Relaxed point defects in PtCu (P4/mmm)

Each is one defect in a periodic cell, named by the atoms that it adds and removes. Nearby atoms may have rearranged, and its site needn't be the most stable one. Unless it was free, the lattice is the bulk crystal's, which may come from another functional.

One Pt vacancy (Cu32Pt31), relaxed in r2SCAN:
63
Lattice="-5.4991 -5.4991 7.1311 -5.4991 5.4991 7.1311 -21.9965 0 14.2622" pbc="T T T"
Pt -2.738 0 3.531
Pt -2.75 -2.75 3.566
Pt -5.499 0 3.566
Pt -2.75 2.75 3.566
Pt -8.236 -2.762 7.131
Pt -5.499 -2.752 7.131
Pt -10.998 0 7.131
Pt -8.253 0 7.131
Pt -5.499 0 7.131
Pt -8.236 2.762 7.131
Pt -5.499 2.752 7.131
Cu -6.832 -4.166 8.852
Cu -9.628 -4.112 8.919
Cu -12.373 -1.375 8.921
Cu -9.623 -1.375 8.921
Cu -6.886 -1.37 8.919
Cu -12.373 1.375 8.921
Cu -9.623 1.375 8.921
Cu -6.886 1.37 8.919
Cu -9.628 4.112 8.919
Cu -6.832 4.166 8.852
Pt -13.748 -2.75 10.697
Pt -10.998 -2.738 10.731
Pt -16.497 0 10.697
Pt -13.736 0 10.731
Pt -10.998 0 10.723
Pt -13.748 2.75 10.697
Pt -10.998 2.738 10.731
Cu -12.385 -4.129 12.474
Cu -15.127 -1.387 12.474
Cu -12.332 -1.333 12.541
Cu -12.332 1.333 12.541
Cu -15.127 1.387 12.474
Cu -12.385 4.129 12.474
Pt -16.497 -2.754 14.262
Pt -19.26 -2.737 14.262
Pt -19.249 0 14.262
Pt -16.497 0 14.262
Pt -13.746 0 14.262
Pt -19.26 2.737 14.262
Pt -16.497 2.754 14.262
Cu -20.663 -1.333 15.983
Cu -20.663 1.333 15.983
Cu -20.61 -4.129 16.05
Cu -17.867 -1.387 16.05
Cu -17.867 1.387 16.05
Cu -20.61 4.129 16.05
Pt -21.997 -2.738 17.793
Pt -21.997 0 17.801
Pt -19.258 0 17.793
Pt -21.997 2.738 17.793
Cu -23.366 -4.112 19.605
Cu -26.109 -1.37 19.605
Cu -23.371 -1.375 19.603
Cu -20.622 -1.375 19.603
Cu -26.109 1.37 19.605
Cu -23.371 1.375 19.603
Cu -20.622 1.375 19.603
Cu -23.366 4.112 19.605
Cu -26.162 -4.166 19.672
Cu -26.162 4.166 19.672
Pt -24.742 0 21.393
Pt -30.257 0 24.993
